Relaxed crystal structures

Ti3GeO8 (I-42m), relaxed in r2SCAN:
{"group": "I-42m", "cell": {"a": 4.735, "c": 10.253}, "sites": [["Ti", "2a", 0, 0, 0], ["Ti", "4d", 0, 0.5, 0.25], ["Ge", "2b", 0, 0, 0.5], ["O", "8i", 0.2068, 0.2068, 0.1681], ["O", "8i", 0.2304, 0.2304, 0.4164]]}

Ti3SiO8 (I-42m), relaxed in r2SCAN:
{"group": "I-42m", "cell": {"a": 4.683, "c": 10.133}, "sites": [["Ti", "2a", 0, 0, 0], ["Ti", "4d", 0, 0.5, 0.25], ["Si", "2b", 0, 0, 0.5], ["O", "8i", 0.1954, 0.1954, 0.1678], ["O", "8i", 0.2163, 0.2163, 0.4193]]}
